Relaxed structures: I41/amd Sn(100) on I4/mcm Pt3Ge(101)

3 cells of Sn(100) on 2 of Pt3Ge(101), with [010] along [11-1]; the film is strained by +0.5% and −4.5% in the plane and +2.1% along its normal. The learned potential PET-MAD placed the film on the substrate, for up to three pairs of terminations. DFT then relaxed up to 6 Å on each side of the interface, with the rest of the substrate held and the rest of the film rigid, and the same atoms of each slab alone.

The interface (Ge12Pt36Sn24), relaxed in r2SCAN+rVV10:
72
Lattice="-2.7594 4.8511 0 -8.2782 -4.8511 0 0 0 38.4" pbc="T T F"
Ge -8.158 -1.335 7.599
Ge -2.639 -1.335 7.599
Pt -9.328 0.768 7.729
Pt -3.809 0.767 7.729
Pt -5.707 -1.257 7.906
Pt -2.947 3.594 7.906
Pt -6.671 1.437 7.974
Pt -1.152 1.437 7.974
Pt -7.356 -2.411 9.823
Pt -4.597 2.44 9.823
Ge -5.698 0.242 9.941
Ge -0.18 0.242 9.941
Pt -8.221 0.325 10.194
Pt -2.703 0.325 10.194
Pt -4.478 -1.886 10.374
Pt -1.719 2.965 10.374
Pt -6.556 -0.837 12.088
Pt -3.797 4.014 12.088
Pt -8.278 -3.068 12.353
Ge -5.519 -3.068 12.353
Pt -5.519 1.783 12.353
Ge -2.759 1.783 12.353
Pt -9.337 -0.46 12.617
Pt -3.818 -0.46 12.617
Ge -8.076 -1.59 14.427
Pt -7.22 0.744 14.358
Pt -1.701 0.744 14.358
Ge -5.316 3.262 14.427
Pt -5.522 -1.545 14.54
Pt -2.761 3.306 14.537
Pt -7.222 -3.882 15
Pt -4.462 0.97 14.997
Pt -9.218 -2.281 16.496
Pt -6.457 2.569 16.496
Pt -6.474 -1.983 17.032
Pt -8.121 0.249 16.966
Pt -2.607 0.249 16.968
Pt -3.714 2.871 17.028
Ge -8.319 -4.56 17.084
Ge -5.557 0.289 17.08
Pt -9.851 -0.964 18.903
Pt -4.346 -0.968 18.905
Ge -5.505 -3.156 18.988
Ge -2.742 1.705 18.985
Pt -8.001 -3.064 19.124
Pt -5.239 1.79 19.12
Pt -7.224 -0.391 19.807
Pt -1.724 -0.394 19.797
Sn -10.511 -0.547 21.442
Sn -4.969 -0.53 21.453
Sn -7.696 -2.312 21.763
Sn -4.971 2.545 21.761
Sn -7.734 1.175 21.992
Sn -2.199 1.182 21.991
Sn -4.955 -0.703 24.732
Sn -10.386 -0.599 24.727
Sn -7.722 -2.261 24.766
Sn -4.816 2.64 24.761
Sn -2.204 0.875 24.864
Sn -7.571 0.956 24.862
Sn -7.542 -2.19 27.82
Sn -10.528 -0.726 27.812
Sn -4.782 -0.573 27.82
Sn -7.769 0.891 27.812
Sn -2.023 1.044 27.82
Sn -5.009 2.509 27.812
Sn -7.741 -2.316 30.805
Sn -4.981 -0.699 30.805
Sn -10.332 -0.579 30.796
Sn -2.222 0.918 30.805
Sn -7.572 1.038 30.796
Sn -4.813 2.655 30.796

The strained slab of I41/amd Sn(100) alone (Sn24), relaxed in r2SCAN+rVV10:
24
Lattice="-2.7594 4.8511 0 -8.2782 -4.8511 0 0 0 22.4" pbc="T T F"
Sn -7.658 -2.306 6.805
Sn -10.383 -0.652 6.798
Sn -4.899 -0.689 6.806
Sn -2.139 0.929 6.805
Sn -7.624 0.964 6.798
Sn -4.864 2.582 6.799
Sn -7.654 -2.294 9.701
Sn -10.389 -0.665 9.694
Sn -4.895 -0.677 9.701
Sn -2.135 0.94 9.7
Sn -7.63 0.951 9.695
Sn -4.871 2.568 9.695
Sn -7.528 -2.214 12.688
Sn -10.515 -0.75 12.68
Sn -4.769 -0.597 12.688
Sn -7.755 0.867 12.68
Sn -2.01 1.02 12.688
Sn -4.996 2.484 12.68
Sn -7.728 -2.341 15.673
Sn -4.968 -0.724 15.673
Sn -10.319 -0.603 15.664
Sn -2.209 0.893 15.673
Sn -7.559 1.014 15.664
Sn -4.8 2.631 15.664
